Relaxed point defects in NbAsO5 (P4/n)

Each is one defect in a periodic cell, named by the atoms that it adds and removes. Nearby atoms may have rearranged, and its site needn't be the most stable one. Unless it was free, the lattice is the bulk crystal's, which may come from another functional.

One O vacancy (As12Nb12O59), relaxed in r2SCAN:
83
Lattice="-6.5694 6.5694 -4.0833 6.5694 6.5694 -4.0833 13.1387 6.5694 -16.333" pbc="T T T"
O 11.176 16.135 -21.526
O 14.807 14.798 -21.338
O 8.224 14.882 -21.236
Nb 14.809 14.814 -19.568
Nb 8.189 14.624 -19.496
O 7.876 12.757 -19.364
O 14.471 12.848 -19.34
O 10.136 14.628 -19.288
O 12.845 15.14 -19.35
As 8.242 11.413 -18.367
As 14.799 11.514 -18.39
As 11.537 14.837 -18.357
O 9.56 11.864 -17.455
O 5.307 13.453 -17.455
O 11.825 13.451 -17.467
O 11.165 9.562 -17.437
O 6.893 11.134 -17.435
O 13.479 11.169 -17.408
O 16.118 11.819 -17.394
O 8.229 14.845 -17.297
Nb 4.937 11.507 -17.198
Nb 11.525 11.501 -17.198
Nb 8.23 14.793 -15.499
O 4.937 11.496 -15.437
O 11.516 11.512 -15.438
O 10.196 7.9 -15.251
O 7.91 12.86 -15.264
O 6.291 15.141 -15.253
O 12.877 8.62 -15.201
O 8.556 10.183 -15.241
As 11.509 8.252 -14.272
As 8.233 11.526 -14.27
As 4.936 14.801 -14.318
O 6.872 11.209 -13.357
O 2.993 11.77 -13.418
O 9.588 11.863 -13.356
O 5.282 13.479 -13.352
O 4.653 9.568 -13.287
O 11.152 9.572 -13.322
O 8.213 8.18 -13.203
Nb 4.88 11.548 -13.086
Nb 8.216 8.134 -11.427
O 4.905 11.556 -11.312
O 3.6 7.894 -11.181
O 10.188 7.872 -11.196
O 6.28 8.57 -11.166
O 8.58 10.127 -11.176
O 7.913 6.276 -11.112
O 2 10.165 -11.148
As 8.252 4.706 -10.405
As 4.94 8.233 -10.225
As 1.658 11.505 -10.2
O 6.887 4.661 -9.294
O 5.264 6.915 -9.253
O 4.58 9.57 -9.278
O 0.321 11.157 -9.251
O 2.988 11.855 -9.24
O 1.661 8.192 -9.109
O 8.238 8.234 -9.087
Nb 5.015 4.956 -9.004
Nb 1.66 8.158 -7.34
Nb 8.229 8.227 -7.337
O 4.98 4.957 -7.23
O 1.317 6.243 -7.08
O -2.969 7.88 -7.062
O 3.608 7.854 -7.073
O -0.278 8.547 -7.078
O 6.285 8.573 -7.067
O 2.031 10.121 -7.098
O 7.887 6.294 -7.038
As 1.664 4.882 -6.15
As -1.62 8.218 -6.127
As 4.945 8.215 -6.127
O 4.595 2.995 -5.193
O 0.318 4.583 -5.191
O 2.994 5.271 -5.198
O -1.296 6.896 -5.151
O 5.3 6.895 -5.158
Nb -1.621 4.936 -4.944
Nb 4.935 4.936 -4.945
O -1.615 4.932 -3.172
O 4.929 4.937 -3.172
O 2.003 3.605 -3
